Relaxed structures from a DFT study of an O vacancy near the interface of SiO2 on the polar faces of GaN

They can include metastable forms and reference structures, such as a clean host or a free molecule. Learned potentials proposed many of the starting structures, and made any amorphous part.

A reaction's end (Ga79H7N75O72Si33, charge +1), relaxed in r2SCAN:
266
Lattice="11.4786 0 0 -0.4415 11.4701 0 0.483 -0.349 25.1699" pbc="T T T"
N 2.305 8.886 0.447
N 8.463 7.239 0.529
N 4.603 11.153 0.61
N 9.388 4.218 0.713
N 3.228 5.771 0.73
N 0.122 6.516 0.734
N 5.417 8.054 0.698
N 6.256 4.919 0.755
N 10.716 9.603 0.838
N 1.894 0.497 0.86
N 10.324 1.223 0.917
N 7.207 1.963 0.904
N 1.016 3.506 0.863
N 7.73 10.395 0.851
N 4.119 2.761 0.978
Ga 4.078 9.389 1.225
Ga 8.022 5.468 1.281
Ga 1.885 7.1 1.275
Ga 10.26 7.775 1.266
Ga 7.205 8.59 1.338
Ga 1.034 10.128 1.334
Ga 6.767 0.153 1.395
Ga 3.726 0.921 1.357
Ga 8.987 2.467 1.448
Ga 2.77 4.034 1.448
Ga 11.128 4.775 1.379
Ga 5.006 6.243 1.378
Ga 0.572 1.741 1.514
Ga 5.891 3.224 1.534
Ga 9.462 10.927 1.508
N 4.101 9.361 3.228
N 3.688 0.93 3.342
N 11.157 4.765 3.34
N 8.073 5.537 3.271
N 5.001 6.3 3.32
N 1.907 7.092 3.258
N 10.261 7.822 3.257
N 7.203 8.581 3.292
N 1.03 10.115 3.297
N 6.766 0.163 3.357
N 0.594 1.72 3.436
N 8.967 2.477 3.402
N 5.886 3.231 3.448
N 2.777 4.02 3.383
N 9.429 10.89 3.432
Ga 3.228 5.818 3.945
Ga 0.13 6.57 3.909
Ga 8.519 7.303 3.947
Ga 5.426 8.094 3.926
Ga 2.359 8.861 3.937
Ga 1.922 0.42 3.979
Ga 10.301 1.212 4.041
Ga 7.209 1.941 4.023
Ga 4.1 2.721 4
Ga 1.01 3.515 4.01
Ga 9.384 4.278 3.977
Ga 6.329 5.04 3.985
Ga 10.751 9.585 3.962
Ga 7.65 10.358 3.985
Ga 4.558 11.121 3.964
N 1.907 0.427 5.944
N 9.385 4.279 5.934
N 6.324 5.047 5.935
N 3.248 5.817 5.892
N 0.14 6.577 5.886
N 8.524 7.32 5.916
N 5.446 8.098 5.902
N 2.364 8.877 5.904
N 10.759 9.609 5.92
N 7.66 10.367 5.945
N 4.566 11.132 5.932
N 10.308 1.206 5.993
N 7.204 1.957 5.965
N 4.104 2.736 5.951
N 1.014 3.506 5.951
Ga 3.675 0.938 6.546
Ga 2.783 4.045 6.532
Ga 11.16 4.789 6.523
Ga 1.923 7.085 6.504
Ga 6.778 0.168 6.575
Ga 0.606 1.715 6.59
Ga 8.968 2.486 6.571
Ga 5.884 3.259 6.553
Ga 8.073 5.552 6.598
Ga 5.006 6.319 6.566
Ga 10.284 7.845 6.552
Ga 7.207 8.592 6.579
Ga 4.129 9.353 6.573
Ga 1.026 10.121 6.586
Ga 9.433 10.87 6.577
N 1.95 7.093 8.437
N 6.792 0.176 8.533
N 3.676 0.949 8.502
N 8.965 2.476 8.518
N 5.88 3.27 8.504
N 2.772 4.069 8.47
N 11.154 4.789 8.468
N 5.021 6.32 8.533
N 10.279 7.868 8.514
N 9.453 10.872 8.537
N 0.625 1.722 8.583
N 8.062 5.549 8.571
N 7.223 8.602 8.551
N 4.145 9.355 8.555
N 1.023 10.13 8.576
Ga 4.084 2.776 9.05
Ga 0.175 6.593 9.002
Ga 10.29 1.197 9.119
Ga 7.186 1.982 9.134
Ga 1.025 3.567 9.106
Ga 9.4 4.261 9.137
Ga 2.354 8.838 9.146
Ga 4.573 11.172 9.115
Ga 1.956 0.423 9.194
Ga 6.29 5.029 9.233
Ga 3.249 5.83 9.163
Ga 8.536 7.328 9.205
Ga 5.486 8.07 9.204
Ga 7.697 10.383 9.2
Ga 10.744 9.613 9.268
N 4.022 2.808 10.935
N 0.24 6.606 10.872
N 10.327 1.214 11.067
N 7.153 1.982 11.087
N 0.984 3.587 11.114
N 9.392 4.238 11.084
N 3.266 5.836 11.087
N 2.392 8.852 11.107
N 7.753 10.412 11.139
N 4.553 11.193 11.09
N 8.536 7.312 11.195
N 5.508 8.093 11.241
N 1.974 0.455 11.305
N 6.242 4.997 11.251
N 10.773 9.573 11.315
Ga 0.604 1.769 11.408
Ga 4.153 9.388 11.466
Ga 11.135 4.919 11.581
Ga 6.807 0.183 11.695
Ga 3.792 1.094 11.74
Ga 8.938 2.462 11.695
Ga 5.754 3.159 11.705
Ga 10.371 7.67 11.688
Ga 2.786 4.08 11.768
Ga 8.041 5.491 11.761
Ga 1.92 7.046 11.787
Ga 7.292 8.66 11.869
Ga 1.099 10.065 11.913
Ga 4.943 6.312 11.961
Ga 9.494 10.947 11.993
O 10.665 6.041 13.068
O 4.877 1.997 13.18
H 2.759 3.962 13.288
H 1.709 6.924 13.291
O 8.741 1.932 13.443
O 6.113 11.231 13.43
O 8.193 5.302 13.55
O 7.424 8.938 13.71
O 1.323 9.715 13.681
O 4.793 6.367 13.791
Si 9.618 0.767 14.11
Si 9.634 5.508 14.215
Si 6.836 10.239 14.431
Si 4.938 2.369 14.78
O 6.046 3.572 14.819
O 10.136 4.102 14.823
O 3.144 8.06 14.909
Si 2.292 9.439 14.928
O 3.394 10.651 14.926
Si 3.906 6.637 15.115
O 8.147 11.221 15.092
O 10.627 1.493 15.177
O 3.501 2.866 15.31
O 2.791 5.441 15.301
O 9.668 6.691 15.321
O 0.977 3.371 15.563
O 5.395 1.129 15.716
O 5.876 10.097 15.721
Si 10.893 3.024 15.755
Si 2.457 3.963 15.884
O 7.361 5.753 16.02
Si 4.56 11.043 15.98
H 8.535 -0.155 16.106
Si 6.75 4.234 16.121
O 1.483 9.48 16.311
Si 8.518 6.831 16.432
O 4.77 6.718 16.531
O 7.871 3.192 16.631
O 8.16 8.418 16.615
O 10.462 9.779 16.858
O 5.589 4.349 17.25
O 10.331 3.104 17.293
O 2.523 4.046 17.474
Si 0.466 9.535 17.529
Si 9.005 9.492 17.493
O 4.048 10.785 17.481
O 8.091 10.866 17.593
Si 5.246 5.835 17.835
Si 8.822 3.082 17.945
O 9.106 6.416 17.876
O 0.487 8.137 18.354
O 0.859 10.774 18.512
O 8.537 1.701 18.725
O 6.593 6.282 18.683
Si 7.951 0.222 18.936
Si 2.685 4.791 18.884
O 4.026 5.713 18.878
Si 4.792 -0.232 19.012
O 6.365 0.156 19.017
O 8.423 4.249 19.004
O 9.299 9.088 19.016
Si 8.139 5.854 19.055
O 1.412 5.746 19.173
O 3.969 1.127 19.309
Si 0.973 7.236 19.619
O 2.819 3.587 19.928
O 3.971 10 20.003
Si 1.142 -0.208 20.063
O 1.616 1.316 20.326
Si 3.08 2.052 20.315
O 2.277 7.944 20.258
O 8.079 10.982 20.27
Si 9.376 10.023 20.355
O 10.626 11.035 20.444
O 8.604 6.489 20.459
O 11.216 7.077 20.674
Si 2.833 9.303 20.946
O 1.594 10.339 21.029
Si 9.744 7.283 21.306
O 9.42 8.871 21.462
O 3.929 2.196 21.678
O 5.349 0.057 22.326
O 3.237 8.916 22.471
Si 4.832 1.495 22.808
O 9.645 6.73 22.842
O 5.736 8.985 23.407
O 4.923 4.489 23.518
O 1.11 7.676 23.529
O 9.789 2.247 23.628
O 6.054 2.26 23.559
O 8.368 4.425 23.643
O 11.074 4.606 23.55
O 2.333 5.072 23.57
O 1.133 1.212 23.734
O 6.977 6.586 23.669
O 7.799 -0.228 23.795
O 4.285 6.934 23.814
Si 2.288 8.72 23.796
O 8.34 8.657 23.841
Ga 5.609 10.727 23.779
O 9.923 10.677 23.817
Ga 0.766 5.92 23.943
O 1.664 10.229 23.871
O 3.714 1.056 23.966
Ga 6.609 4.024 23.974
Si 8.529 7.071 23.964
Ga 10.869 0.916 24.114
Si 9.8 3.788 24.057
Si 3.784 5.408 24.102
Si 5.741 7.588 24.097
Si 8.458 10.195 24.249
Si 2.323 0.305 24.27
H 7.666 1.582 25.047
H 1.507 3.105 25.009
H 11.144 9.374 24.99
H 4.678 2.437 25.132

A reaction's end (Ga79H7N75O72Si33, charge +1), relaxed in HSE06:
266
Lattice="11.4786 0 0 -0.4415 11.4701 0 0.483 -0.349 25.1699" pbc="T T T"
N 8.467 7.23 0.524
N 2.312 8.874 0.453
N 4.606 11.143 0.621
N 9.393 4.208 0.719
N 3.235 5.758 0.73
N 0.128 6.503 0.739
N 5.421 8.041 0.703
N 6.258 4.906 0.756
N 10.721 9.591 0.844
N 1.901 0.485 0.868
N 10.325 1.213 0.924
N 7.211 1.951 0.914
N 1.022 3.493 0.869
N 7.732 10.38 0.866
N 4.125 2.747 0.981
Ga 4.084 9.377 1.222
Ga 8.024 5.457 1.27
Ga 1.892 7.089 1.27
Ga 10.265 7.762 1.261
Ga 7.21 8.574 1.333
Ga 1.041 10.114 1.328
Ga 6.77 0.14 1.395
Ga 3.731 0.909 1.36
Ga 8.991 2.457 1.448
Ga 2.777 4.021 1.443
Ga 11.134 4.763 1.376
Ga 5.011 6.23 1.374
Ga 0.575 1.728 1.511
Ga 5.895 3.212 1.532
Ga 9.467 10.916 1.506
N 4.108 9.345 3.227
N 3.693 0.916 3.345
N 11.162 4.749 3.34
N 8.078 5.521 3.266
N 5.005 6.284 3.318
N 1.914 7.076 3.255
N 10.266 7.805 3.256
N 7.208 8.563 3.29
N 1.036 10.098 3.296
N 6.771 0.148 3.361
N 0.599 1.704 3.437
N 8.972 2.462 3.405
N 5.891 3.217 3.448
N 2.783 4.005 3.381
N 9.435 10.874 3.434
Ga 3.234 5.802 3.939
Ga 0.137 6.553 3.899
Ga 8.523 7.286 3.937
Ga 5.431 8.077 3.918
Ga 2.366 8.843 3.928
Ga 1.927 0.404 3.969
Ga 10.306 1.196 4.034
Ga 7.213 1.927 4.016
Ga 4.105 2.706 3.995
Ga 1.017 3.5 4.003
Ga 9.389 4.264 3.97
Ga 6.334 5.025 3.978
Ga 10.757 9.568 3.952
Ga 7.655 10.341 3.976
Ga 4.563 11.104 3.957
N 1.915 0.41 5.936
N 4.111 2.719 5.948
N 1.021 3.487 5.946
N 9.39 4.261 5.93
N 6.33 5.028 5.93
N 3.254 5.798 5.888
N 0.149 6.555 5.878
N 8.528 7.298 5.907
N 5.45 8.077 5.896
N 2.374 8.855 5.896
N 10.766 9.587 5.916
N 7.665 10.347 5.941
N 4.571 11.113 5.926
N 10.313 1.187 5.994
N 7.209 1.941 5.961
Ga 3.683 0.921 6.534
Ga 5.89 3.243 6.547
Ga 2.79 4.027 6.524
Ga 11.165 4.769 6.511
Ga 1.929 7.065 6.495
Ga 10.29 7.817 6.531
Ga 6.781 0.152 6.559
Ga 0.615 1.697 6.574
Ga 8.971 2.47 6.559
Ga 8.077 5.532 6.591
Ga 5.011 6.299 6.557
Ga 7.212 8.568 6.562
Ga 4.137 9.334 6.563
Ga 1.039 10.101 6.563
Ga 9.438 10.848 6.559
N 1.954 7.071 8.43
N 6.794 0.16 8.52
N 3.683 0.93 8.489
N 8.969 2.457 8.511
N 5.887 3.25 8.501
N 2.777 4.048 8.463
N 11.158 4.763 8.458
N 5.026 6.297 8.525
N 10.284 7.831 8.494
N 7.226 8.574 8.535
N 4.155 9.335 8.546
N 9.46 10.844 8.535
N 0.635 1.7 8.575
N 8.066 5.526 8.566
N 1.043 10.108 8.553
Ga 4.09 2.756 9.04
Ga 0.183 6.562 8.993
Ga 10.3 1.184 9.073
Ga 7.19 1.962 9.13
Ga 1.032 3.549 9.094
Ga 9.405 4.242 9.129
Ga 2.368 8.815 9.134
Ga 4.577 11.153 9.103
Ga 1.969 0.399 9.176
Ga 6.293 5.009 9.231
Ga 3.255 5.808 9.154
Ga 8.539 7.304 9.195
Ga 5.489 8.045 9.195
Ga 10.774 9.565 9.201
Ga 7.682 10.354 9.154
N 4.027 2.788 10.924
N 0.241 6.573 10.863
N 10.341 1.183 11.041
N 7.162 1.963 11.086
N 0.978 3.561 11.102
N 9.4 4.206 11.079
N 3.268 5.815 11.078
N 2.407 8.833 11.092
N 7.74 10.382 11.11
N 4.557 11.179 11.074
N 6.243 4.98 11.25
N 8.537 7.289 11.181
N 5.51 8.073 11.22
N 1.985 0.432 11.284
N 10.809 9.52 11.263
Ga 0.625 1.744 11.382
Ga 4.168 9.374 11.458
Ga 11.135 4.895 11.584
Ga 6.803 0.172 11.71
Ga 3.805 1.08 11.733
Ga 8.948 2.433 11.684
Ga 5.755 3.144 11.705
Ga 10.368 7.621 11.682
Ga 9.506 10.873 11.653
Ga 2.787 4.059 11.754
Ga 8.046 5.466 11.759
Ga 1.926 7.028 11.771
Ga 7.281 8.623 11.886
Ga 1.127 10.045 11.903
Ga 4.939 6.299 11.962
O 10.645 6.038 13.06
O 4.883 2.02 13.176
H 2.739 3.934 13.278
H 1.69 6.928 13.278
H 10.412 -0.109 13.378
O 8.816 1.841 13.403
O 6.092 11.168 13.407
O 8.203 5.27 13.541
O 7.421 8.914 13.687
O 1.333 9.737 13.671
O 4.745 6.402 13.781
Si 9.621 5.527 14.233
Si 9.548 0.816 14.358
Si 6.909 10.253 14.439
Si 4.934 2.372 14.79
O 6.043 3.571 14.854
O 10.145 4.146 14.876
O 3.073 8.05 14.934
Si 2.265 9.453 14.953
O 3.386 10.635 14.968
O 8.213 11.121 14.979
Si 3.869 6.647 15.12
O 10.576 1.568 15.335
O 3.489 2.872 15.302
O 2.775 5.433 15.288
O 9.628 6.729 15.309
O 0.966 3.393 15.633
O 5.384 1.119 15.693
O 5.884 10.078 15.681
Si 10.879 3.103 15.864
Si 2.461 3.97 15.905
O 7.345 5.771 16.015
Si 4.596 11.024 15.977
Si 6.743 4.253 16.152
O 1.41 9.518 16.3
Si 8.492 6.865 16.442
O 4.733 6.723 16.53
O 8.139 8.438 16.64
O 7.867 3.224 16.676
O 10.402 9.844 16.869
O 5.579 4.378 17.27
O 10.31 3.209 17.387
O 2.559 4.069 17.488
Si 0.396 9.563 17.527
Si 8.929 9.579 17.499
O 4.125 10.798 17.497
O 7.976 10.867 17.695
Si 5.226 5.864 17.843
O 9.079 6.404 17.87
Si 8.789 3.111 18.013
O 0.451 8.146 18.323
O 0.82 10.777 18.527
O 6.568 6.329 18.677
O 8.529 1.731 18.786
Si 2.683 4.814 18.901
O 4.019 5.739 18.899
Si 4.795 -0.203 19.032
Si 7.925 0.248 18.996
O 9.297 9.135 19.014
O 6.338 0.245 19.149
O 8.357 4.278 19.056
Si 8.105 5.885 19.06
O 1.405 5.768 19.165
O 3.915 1.131 19.293
Si 0.941 7.257 19.591
O 2.806 3.607 19.942
O 3.955 10.019 20.005
Si 1.119 -0.189 20.07
O 2.231 7.983 20.234
O 1.586 1.34 20.326
Si 3.054 2.062 20.308
O 8.072 11.022 20.339
Si 9.357 10.05 20.358
O 8.571 6.531 20.455
O 10.616 11.05 20.479
O 11.19 7.087 20.651
Si 2.81 9.323 20.932
O 1.594 10.38 21.038
Si 9.725 7.309 21.29
O 9.411 8.891 21.463
O 3.913 2.182 21.67
O 5.347 0.062 22.345
O 3.218 8.905 22.451
Si 4.817 1.497 22.804
O 9.63 6.74 22.825
O 5.721 8.983 23.427
O 4.939 4.519 23.505
O 9.796 2.247 23.639
O 6.028 2.271 23.562
O 11.068 4.612 23.561
O 2.342 5.064 23.579
O 1.118 7.665 23.55
O 8.372 4.425 23.66
O 6.972 6.584 23.673
O 7.798 -0.232 23.832
O 1.131 1.195 23.759
O 4.275 6.943 23.83
Si 2.299 8.707 23.791
Ga 5.612 10.727 23.783
O 9.918 10.664 23.85
Ga 0.776 5.91 23.943
O 8.321 8.651 23.856
O 1.682 10.217 23.887
O 3.707 1.057 23.97
Ga 6.61 4.022 23.967
Si 8.525 7.065 23.955
Ga 10.865 0.905 24.115
Si 9.803 3.785 24.063
Si 3.79 5.409 24.101
Si 5.74 7.583 24.103
Si 2.328 0.293 24.278
Si 8.454 10.183 24.267
H 1.512 3.088 25.017
H 11.147 9.364 24.999
H 7.672 1.567 25.06
H 4.688 2.412 25.136

A reaction's end (Ga79H7N75O72Si33, charge +1), relaxed in HSE06:
266
Lattice="11.4786 0 0 -0.4415 11.4701 0 0.483 -0.349 25.1699" pbc="T T T"
N 8.474 7.242 0.527
N 2.318 8.885 0.455
N 4.614 11.153 0.619
N 9.4 4.219 0.717
N 3.241 5.769 0.732
N 0.135 6.515 0.74
N 5.428 8.053 0.704
N 6.265 4.917 0.758
N 10.727 9.603 0.841
N 1.907 0.494 0.865
N 10.333 1.224 0.922
N 7.217 1.962 0.911
N 1.027 3.504 0.868
N 7.739 10.392 0.86
N 4.13 2.757 0.98
Ga 4.09 9.389 1.229
Ga 8.031 5.468 1.276
Ga 1.898 7.099 1.277
Ga 10.272 7.775 1.266
Ga 7.216 8.587 1.339
Ga 1.045 10.125 1.335
Ga 6.777 0.152 1.399
Ga 3.737 0.919 1.363
Ga 8.997 2.468 1.449
Ga 2.782 4.031 1.446
Ga 11.14 4.774 1.381
Ga 5.017 6.241 1.378
Ga 0.582 1.739 1.513
Ga 5.9 3.222 1.534
Ga 9.473 10.927 1.508
N 4.111 9.359 3.23
N 3.697 0.928 3.346
N 11.167 4.764 3.341
N 8.083 5.536 3.267
N 5.01 6.299 3.319
N 1.918 7.091 3.258
N 10.27 7.82 3.256
N 7.213 8.578 3.291
N 1.04 10.113 3.297
N 6.776 0.161 3.36
N 0.604 1.718 3.435
N 8.976 2.476 3.402
N 5.895 3.23 3.448
N 2.787 4.019 3.381
N 9.439 10.889 3.431
Ga 3.238 5.817 3.942
Ga 0.14 6.569 3.906
Ga 8.529 7.302 3.943
Ga 5.436 8.092 3.924
Ga 2.369 8.859 3.935
Ga 1.93 0.418 3.977
Ga 10.311 1.211 4.037
Ga 7.218 1.941 4.019
Ga 4.109 2.72 3.997
Ga 1.02 3.513 4.007
Ga 9.393 4.278 3.973
Ga 6.339 5.039 3.98
Ga 10.76 9.584 3.958
Ga 7.66 10.356 3.981
Ga 4.567 11.119 3.963
N 1.915 0.426 5.94
N 4.112 2.734 5.947
N 1.022 3.504 5.947
N 9.393 4.278 5.929
N 6.333 5.046 5.929
N 3.256 5.815 5.888
N 0.148 6.576 5.881
N 8.532 7.318 5.911
N 5.453 8.096 5.899
N 2.373 8.875 5.901
N 10.767 9.606 5.915
N 7.668 10.364 5.939
N 4.574 11.129 5.929
N 10.316 1.204 5.989
N 7.212 1.956 5.96
Ga 3.683 0.936 6.538
Ga 5.893 3.259 6.545
Ga 2.792 4.043 6.524
Ga 11.167 4.788 6.514
Ga 1.93 7.083 6.497
Ga 10.293 7.843 6.545
Ga 6.786 0.167 6.566
Ga 0.614 1.714 6.583
Ga 8.976 2.485 6.562
Ga 8.081 5.551 6.591
Ga 5.014 6.317 6.558
Ga 7.216 8.59 6.571
Ga 4.137 9.351 6.568
Ga 1.034 10.119 6.578
Ga 9.441 10.868 6.568
N 1.955 7.09 8.429
N 6.799 0.175 8.522
N 3.683 0.946 8.492
N 8.972 2.475 8.508
N 5.887 3.269 8.496
N 2.779 4.067 8.461
N 11.16 4.787 8.459
N 5.028 6.317 8.523
N 10.285 7.867 8.506
N 7.229 8.599 8.541
N 9.46 10.87 8.527
N 0.633 1.719 8.577
N 8.068 5.548 8.562
N 4.152 9.353 8.55
N 1.03 10.128 8.565
Ga 4.091 2.774 9.036
Ga 0.18 6.59 8.992
Ga 10.296 1.194 9.104
Ga 7.193 1.981 9.12
Ga 1.032 3.567 9.094
Ga 9.406 4.26 9.125
Ga 2.357 8.836 9.133
Ga 4.581 11.172 9.101
Ga 1.964 0.419 9.182
Ga 6.297 5.027 9.223
Ga 3.255 5.828 9.151
Ga 8.542 7.326 9.194
Ga 5.494 8.066 9.191
Ga 7.703 10.381 9.184
Ga 10.751 9.611 9.256
N 4.028 2.805 10.921
N 0.24 6.603 10.862
N 10.335 1.212 11.051
N 7.158 1.981 11.072
N 0.984 3.584 11.098
N 9.397 4.235 11.07
N 3.271 5.834 11.074
N 2.397 8.852 11.091
N 7.756 10.41 11.121
N 4.558 11.191 11.076
N 6.248 4.996 11.241
N 8.54 7.311 11.184
N 5.511 8.09 11.225
N 1.98 0.453 11.29
N 10.779 9.57 11.302
Ga 0.611 1.766 11.382
Ga 4.158 9.385 11.434
Ga 11.137 4.917 11.569
Ga 6.813 0.183 11.676
Ga 3.797 1.093 11.722
Ga 8.945 2.458 11.677
Ga 5.759 3.157 11.685
Ga 2.788 4.077 11.747
Ga 10.373 7.669 11.671
Ga 8.049 5.488 11.751
Ga 1.925 7.045 11.767
Ga 4.945 6.31 11.95
Ga 7.294 8.661 11.851
Ga 1.105 10.062 11.902
Ga 9.497 10.945 11.964
O 10.664 6.037 13.057
O 4.871 2.006 13.166
H 2.756 3.951 13.272
H 1.709 6.926 13.276
O 8.76 1.933 13.423
O 6.127 11.246 13.413
O 8.205 5.294 13.537
O 7.421 8.953 13.688
O 1.335 9.709 13.669
O 4.776 6.375 13.779
Si 9.627 0.765 14.088
Si 9.64 5.501 14.207
Si 6.84 10.251 14.412
Si 4.928 2.363 14.768
O 6.039 3.559 14.826
O 10.15 4.1 14.818
O 3.121 8.038 14.921
Si 2.285 9.423 14.926
O 3.395 10.623 14.93
Si 3.894 6.623 15.108
O 8.154 11.222 15.074
O 10.633 1.489 15.157
O 3.493 2.859 15.297
O 2.784 5.424 15.284
O 9.661 6.676 15.318
O 0.975 3.356 15.57
O 5.373 1.118 15.699
Si 10.892 3.013 15.748
O 5.883 10.104 15.699
Si 2.452 3.954 15.877
O 7.355 5.738 16.015
Si 4.56 11.033 15.972
H 8.548 -0.16 16.08
Si 6.745 4.221 16.124
O 1.469 9.476 16.301
Si 8.514 6.812 16.429
O 4.76 6.692 16.524
O 7.867 3.185 16.632
O 8.16 8.397 16.62
O 10.457 9.753 16.852
O 10.323 3.084 17.282
O 5.59 4.335 17.253
O 2.526 4.049 17.464
Si 0.458 9.516 17.523
Si 9.003 9.476 17.489
O 4.067 10.774 17.477
O 8.094 10.851 17.586
Si 5.243 5.819 17.831
Si 8.819 3.067 17.941
O 9.097 6.389 17.869
O 0.497 8.118 18.344
O 0.842 10.754 18.505
O 8.532 1.686 18.714
O 6.59 6.263 18.678
Si 7.957 0.205 18.927
Si 2.688 4.778 18.88
O 4.027 5.697 18.877
Si 4.803 -0.252 19.01
O 6.375 0.13 19.022
O 8.424 4.23 19.004
Si 8.135 5.833 19.05
O 9.306 9.083 19.01
O 1.416 5.729 19.178
O 3.982 1.106 19.31
Si 0.973 7.22 19.613
O 2.824 3.564 19.912
O 3.974 9.981 19.996
Si 1.144 -0.225 20.054
O 1.626 1.296 20.312
Si 3.089 2.033 20.305
O 2.272 7.929 20.256
Si 9.382 10.013 20.348
O 8.092 10.977 20.262
O 8.603 6.473 20.448
O 10.633 11.019 20.45
O 11.21 7.067 20.662
Si 2.834 9.285 20.938
O 1.6 10.324 21.013
Si 9.739 7.271 21.294
O 9.415 8.858 21.449
O 3.929 2.182 21.671
O 5.366 0.066 22.34
O 3.237 8.905 22.462
Si 4.834 1.497 22.808
O 9.634 6.73 22.831
O 5.739 8.989 23.422
O 4.946 4.523 23.509
O 1.129 7.672 23.547
O 6.041 2.276 23.56
O 9.812 2.257 23.632
O 11.077 4.622 23.559
O 2.352 5.072 23.578
O 8.379 4.425 23.656
O 6.983 6.594 23.676
O 7.809 -0.227 23.817
O 1.144 1.201 23.751
O 4.287 6.949 23.831
Si 2.308 8.714 23.801
O 8.345 8.661 23.846
Ga 5.621 10.73 23.788
O 9.927 10.678 23.836
O 1.693 10.225 23.877
O 3.722 1.056 23.967
Ga 6.618 4.03 23.974
Ga 0.787 5.917 23.951
Si 8.534 7.076 23.963
Ga 10.878 0.916 24.118
Si 9.812 3.794 24.063
Si 3.799 5.417 24.106
Si 5.749 7.592 24.107
Si 2.338 0.3 24.278
Si 8.465 10.194 24.263
H 1.518 3.102 25.017
H 11.156 9.375 24.997
H 7.677 1.578 25.057
H 4.691 2.423 25.135
